Relaxed structures: Fm-3m LaBi(100) on I-42d ZnGeP2(100)

5 cells of LaBi(100) on 2 of ZnGeP2(100), with [031] along [001]; the film is strained by +3.6% and +1.9% in the plane and −0.6% along its normal. The learned potential PET-MAD placed the film on the substrate, for up to three pairs of terminations. DFT then relaxed up to 6 Å on each side of the interface, with the rest of the substrate held and the rest of the film rigid, and the same atoms of each slab alone.

The interface (20 Bi, 36 Ge, 20 La, 72 P and 36 Zn atoms), relaxed in r2SCAN+rVV10:
184
Lattice="0 10.6814 0 -10.8644 0 0 0 0 50.4" pbc="T T F"
P -9.922 2.16 7.176
P -4.49 2.16 7.176
P -6.081 3.75 7.268
P -0.649 3.75 7.268
Ge -8.098 2.897 8.589
Ge -2.666 2.897 8.589
Ge -10.425 5.463 8.637
Ge -4.993 5.463 8.637
Zn -10.578 0.52 8.704
Zn -5.146 0.52 8.704
Zn -8.696 7.295 8.898
Zn -3.264 7.295 8.898
P -9.55 9.345 9.817
P -4.118 9.345 9.817
P -6.939 1.32 9.895
P -1.507 1.32 9.895
P -6.71 6.573 9.876
P -1.278 6.573 9.876
P -9.395 4.04 10.146
P -3.962 4.04 10.146
Ge -5.514 8.049 11.219
Ge -0.082 8.049 11.219
Zn -5.456 2.621 11.265
Zn -0.024 2.621 11.265
Ge -8.182 10.638 11.267
Ge -2.75 10.638 11.267
Zn -8.076 5.4 11.416
Zn -2.644 5.4 11.416
P -9.502 1.303 12.646
P -4.069 1.303 12.646
P -9.567 6.748 12.639
P -4.135 6.748 12.639
P -6.811 9.352 12.618
P -1.379 9.352 12.618
P -6.759 3.991 12.691
P -1.327 3.991 12.691
Zn -5.432 0 14.005
Zn 0 0 14.005
Ge -8.148 2.67 14.005
Ge -2.716 2.67 14.005
Ge -5.432 5.341 14.005
Ge 0 5.341 14.005
Zn -8.148 8.011 14.005
Zn -2.716 8.011 14.005
P -9.506 4.005 15.34
P -4.074 4.005 15.34
P -6.813 1.335 15.363
P -1.381 1.335 15.363
P -6.767 6.676 15.363
P -1.335 6.676 15.363
P -9.506 9.346 15.386
P -4.074 9.346 15.386
Ge -8.148 0 16.721
Ge -2.716 0 16.721
Zn -5.432 2.67 16.721
Zn 0 2.67 16.721
Zn -8.148 5.341 16.721
Zn -2.716 5.341 16.721
Ge -5.432 8.011 16.721
Ge 0 8.011 16.721
P -9.484 1.335 18.079
P -4.051 1.335 18.079
P -6.79 4.005 18.102
P -1.358 4.005 18.102
P -9.529 6.676 18.079
P -4.097 6.676 18.079
P -6.79 9.346 18.056
P -1.358 9.346 18.056
Zn -5.432 0 19.437
Zn 0 0 19.437
Ge -8.148 2.67 19.437
Ge -2.716 2.67 19.437
Ge -5.432 5.341 19.437
Ge 0 5.341 19.437
Zn -8.148 8.011 19.437
Zn -2.716 8.011 19.437
P -6.813 1.335 20.795
P -1.381 1.335 20.795
P -9.506 4.005 20.772
P -4.074 4.005 20.772
P -6.767 6.676 20.795
P -1.335 6.676 20.795
P -9.506 9.346 20.818
P -4.074 9.346 20.818
Ge -8.148 0 22.153
Ge -2.716 0 22.153
Zn -5.432 2.67 22.153
Zn 0 2.67 22.153
Zn -8.148 5.341 22.153
Zn -2.716 5.341 22.153
Ge -5.432 8.011 22.153
Ge 0 8.011 22.153
P -9.484 1.335 23.511
P -4.051 1.335 23.511
P -6.79 4.005 23.534
P -1.358 4.005 23.534
P -9.529 6.676 23.511
P -4.097 6.676 23.511
P -6.79 9.346 23.488
P -1.358 9.346 23.488
Zn -5.432 0 24.869
Zn 0 0 24.869
Ge -8.148 2.67 24.869
Ge -2.716 2.67 24.869
Ge -5.432 5.341 24.869
Ge 0 5.341 24.869
Zn -8.148 8.011 24.869
Zn -2.716 8.011 24.869
P -6.802 1.304 26.238
P -1.413 1.299 26.21
P -9.52 4.019 26.182
P -4.065 4.019 26.207
P -6.72 6.731 26.244
P -1.315 6.687 26.249
P -9.49 9.339 26.242
P -4.069 9.364 26.256
Zn -0.098 2.717 27.477
Zn -8.182 5.392 27.502
Zn -5.372 2.619 27.567
Zn -2.737 5.371 27.605
Ge -10.785 7.989 27.597
Ge -5.37 8.061 27.649
Ge -8.127 10.621 27.607
Ge -2.737 10.668 27.623
P -9.555 1.372 28.743
P -6.781 4.045 28.757
P -1.396 4.002 28.926
P -1.354 9.264 28.93
P -3.99 1.361 29.008
P -9.51 6.639 29.015
P -4.091 6.701 29.05
P -6.793 9.276 29.083
Ge -8.242 2.785 30.024
Zn -10.852 0.059 30.055
Zn -5.673 0.346 30.219
Ge -5.855 5.643 30.222
Ge -0.313 5.54 30.282
Ge -2.666 2.735 30.437
Zn -7.759 7.473 30.445
Zn -2.495 7.815 30.434
P -4.537 3.98 31.348
P -9.308 4.326 31.418
P -7.189 1.476 31.529
P -0.328 0.159 32.271
Bi -1.746 8.783 32.964
La -6.681 3.784 33.29
La -0.112 5.973 33.349
Bi -7.933 7.214 33.308
La -2.378 1.709 33.373
Bi -3.337 5.031 33.426
La -4.833 8.012 33.376
La -8.604 10.404 33.367
Bi -5.31 0.459 33.543
Bi -9.966 2.88 33.516
La -7.901 7.077 36.616
La -1.389 9.205 36.601
La -5.685 0.69 36.678
Bi -2.38 1.734 36.695
La -10.014 2.843 36.692
Bi -6.768 3.88 36.672
La -3.563 4.914 36.681
Bi -0.307 6.038 36.653
Bi -4.633 8.093 36.652
Bi -9.007 10.3 36.654
Bi -5.713 0.678 39.905
Bi -10.059 2.814 39.905
Bi -3.54 4.95 39.905
Bi -7.886 7.087 39.905
Bi -1.367 9.223 39.905
La -2.46 1.749 39.981
La -6.806 3.885 39.981
La -0.287 6.021 39.981
La -4.633 8.158 39.981
La -8.979 10.294 39.981
La -5.712 0.682 43.088
La -10.058 2.818 43.088
La -3.539 4.955 43.088
La -7.885 7.091 43.088
La -1.366 9.227 43.088
Bi -2.458 1.747 43.245
Bi -6.804 3.883 43.245
Bi -0.285 6.019 43.245
Bi -4.631 8.156 43.245
Bi -8.976 10.292 43.245

The strained slab of Fm-3m LaBi(100) alone (20 Bi and 20 La atoms), relaxed in r2SCAN+rVV10:
40
Lattice="0 10.6814 0 -10.8644 0 0 0 0 23.04" pbc="T T F"
Bi -6.013 0.84 6.544
Bi -10.359 2.976 6.544
Bi -3.84 5.113 6.544
Bi -8.186 7.249 6.544
Bi -1.668 9.385 6.544
La -2.754 1.908 6.709
La -7.1 4.044 6.709
La -0.581 6.181 6.709
La -4.927 8.317 6.709
La -9.273 10.453 6.709
La -6.012 0.837 9.854
Bi -2.753 1.905 9.922
La -10.358 2.973 9.854
Bi -7.098 4.041 9.922
La -3.839 5.109 9.854
Bi -0.58 6.177 9.922
La -8.185 7.246 9.854
Bi -4.926 8.314 9.922
La -1.666 9.382 9.854
Bi -9.271 10.45 9.922
Bi -6.005 0.83 13.144
Bi -10.351 2.966 13.144
Bi -3.832 5.102 13.144
Bi -8.178 7.238 13.144
Bi -1.659 9.375 13.144
La -2.752 1.901 13.221
La -7.097 4.037 13.221
La -0.579 6.173 13.221
La -4.925 8.309 13.221
La -9.27 10.446 13.221
La -6.004 0.834 16.328
La -10.35 2.97 16.328
La -3.831 5.106 16.328
La -8.177 7.243 16.328
La -1.658 9.379 16.328
Bi -2.75 1.898 16.484
Bi -7.095 4.035 16.484
Bi -0.577 6.171 16.484
Bi -4.923 8.307 16.484
Bi -9.268 10.444 16.484

The interface (20 Bi, 36 Ge, 20 La, 72 P and 36 Zn atoms), relaxed in r2SCAN+rVV10:
184
Lattice="0 10.6814 0 -10.8644 0 0 0 0 50.4" pbc="T T F"
Ge -5.879 7.401 6.987
Ge -0.447 7.401 6.987
Zn -5.434 2.688 8.359
Zn -0.002 2.688 8.359
P -9.237 1.213 8.539
P -3.805 1.213 8.539
P -7.012 4.242 8.71
P -1.58 4.242 8.71
P -6.172 8.706 8.843
P -0.74 8.706 8.843
P -9.999 7.118 8.92
P -4.567 7.118 8.92
Zn -10.697 0.053 10.017
Zn -5.265 0.053 10.017
Ge -8.217 2.666 10.042
Ge -2.784 2.666 10.042
Zn -8.075 7.998 10.121
Zn -2.643 7.998 10.121
Ge -5.539 5.349 10.182
Ge -0.107 5.349 10.182
P -6.802 1.312 11.382
P -1.37 1.312 11.382
P -9.533 4.012 11.447
P -4.101 4.012 11.447
P -9.455 9.368 11.496
P -4.022 9.368 11.496
P -6.839 6.644 11.587
P -1.406 6.644 11.587
Ge -8.114 0.024 12.822
Ge -2.682 0.024 12.822
Zn -5.456 2.644 12.796
Zn -0.024 2.644 12.796
Ge -10.856 8.023 12.825
Ge -5.424 8.023 12.825
Zn -8.209 5.292 12.873
Zn -2.777 5.292 12.873
P -9.484 1.335 14.191
P -4.051 1.335 14.191
P -6.79 4.005 14.213
P -1.358 4.005 14.213
P -9.529 6.676 14.191
P -4.097 6.676 14.191
P -6.79 9.346 14.168
P -1.358 9.346 14.168
Zn -5.432 0 15.549
Zn 0 0 15.549
Ge -8.148 2.67 15.549
Ge -2.716 2.67 15.549
Ge -5.432 5.341 15.549
Ge 0 5.341 15.549
Zn -8.148 8.011 15.549
Zn -2.716 8.011 15.549
P -6.813 1.335 16.907
P -1.381 1.335 16.907
P -9.506 4.005 16.884
P -4.074 4.005 16.884
P -6.767 6.676 16.907
P -1.335 6.676 16.907
P -9.506 9.346 16.93
P -4.074 9.346 16.93
Ge -8.148 0 18.265
Ge -2.716 0 18.265
Zn -5.432 2.67 18.265
Zn 0 2.67 18.265
Zn -8.148 5.341 18.265
Zn -2.716 5.341 18.265
Ge -5.432 8.011 18.265
Ge 0 8.011 18.265
P -9.484 1.335 19.623
P -4.051 1.335 19.623
P -6.79 4.005 19.646
P -1.358 4.005 19.646
P -9.529 6.676 19.623
P -4.097 6.676 19.623
P -6.79 9.346 19.6
P -1.358 9.346 19.6
Zn -5.432 0 20.981
Zn 0 0 20.981
Ge -8.148 2.67 20.981
Ge -2.716 2.67 20.981
Ge -5.432 5.341 20.981
Ge 0 5.341 20.981
Zn -8.148 8.011 20.981
Zn -2.716 8.011 20.981
P -6.813 1.335 22.339
P -1.381 1.335 22.339
P -9.506 4.005 22.316
P -4.074 4.005 22.316
P -6.767 6.676 22.339
P -1.335 6.676 22.339
P -9.506 9.346 22.362
P -4.074 9.346 22.362
Ge -8.148 0 23.697
Ge -2.716 0 23.697
Zn -5.432 2.67 23.697
Zn 0 2.67 23.697
Zn -8.148 5.341 23.697
Zn -2.716 5.341 23.697
Ge -5.432 8.011 23.697
Ge 0 8.011 23.697
P -6.79 9.346 25.032
P -1.358 9.346 25.032
P -9.484 1.335 25.055
P -4.051 1.335 25.055
P -6.79 4.005 25.078
P -1.358 4.005 25.078
P -9.529 6.676 25.055
P -4.097 6.676 25.055
Zn -5.508 0.091 26.364
Ge -2.705 2.673 26.419
Ge -10.833 5.306 26.431
Ge -5.449 5.334 26.439
Zn -8.142 7.988 26.405
Zn -2.713 7.996 26.399
Zn -10.845 10.651 26.359
Ge -8.138 2.693 26.451
P -4.145 9.403 27.618
P -1.309 1.321 27.687
P -1.338 6.626 27.745
P -9.55 9.289 27.75
P -6.783 1.392 27.831
P -4.1 3.978 27.791
P -6.816 6.66 27.815
P -9.462 4.021 27.851
Ge -2.725 10.665 28.919
Ge -8.229 0.011 29.036
Ge -5.481 8.139 29.014
Zn -2.706 5.322 29.135
Ge -0.009 7.92 29.125
Zn -10.816 2.581 29.178
Zn -5.359 2.689 29.355
Zn -8.073 5.33 29.373
P -3.915 7.088 30.34
P -1.526 9.242 30.283
P -1.62 3.659 30.445
P -7.038 9.268 30.431
P -3.676 1.221 30.605
P -9.191 1.423 30.595
P -9.665 6.675 30.729
P -6.614 4.088 30.841
Zn -5.656 0.293 31.09
Zn -10.84 10.644 31.132
Ge -0.352 5.056 31.607
Ge -5.275 5.862 31.631
La -3.514 8.952 32.637
La -2.096 2.386 33.049
La -8.246 0.157 33.169
Bi -2.796 5.707 33.432
Bi -9.738 3.557 33.548
Bi -6.722 7.508 33.545
Bi -5.19 1.161 33.681
La -6.498 4.142 33.736
La -10.091 6.947 33.693
Bi -0.555 9.978 33.704
Bi -8.291 0.194 36.742
Bi -1.838 2.36 36.779
La -9.495 3.386 36.849
La -7.065 7.687 36.85
Bi -3.88 8.735 36.822
La -5.02 1.201 36.88
Bi -6.117 4.429 36.942
La -2.858 5.545 36.858
Bi -10.442 6.652 36.9
La -0.711 9.869 36.891
Bi -5.024 1.269 40.111
Bi -9.37 3.405 40.111
Bi -2.851 5.542 40.111
Bi -7.197 7.678 40.111
Bi -0.679 9.814 40.111
La -8.29 0.204 40.188
La -1.771 2.34 40.188
La -6.117 4.476 40.188
La -10.462 6.613 40.188
La -3.944 8.749 40.188
La -5.023 1.274 43.295
La -9.369 3.41 43.295
La -2.85 5.546 43.295
La -7.196 7.682 43.295
La -0.677 9.819 43.295
Bi -8.288 0.202 43.451
Bi -1.769 2.338 43.451
Bi -6.115 4.474 43.451
Bi -10.46 6.611 43.451
Bi -3.942 8.747 43.451
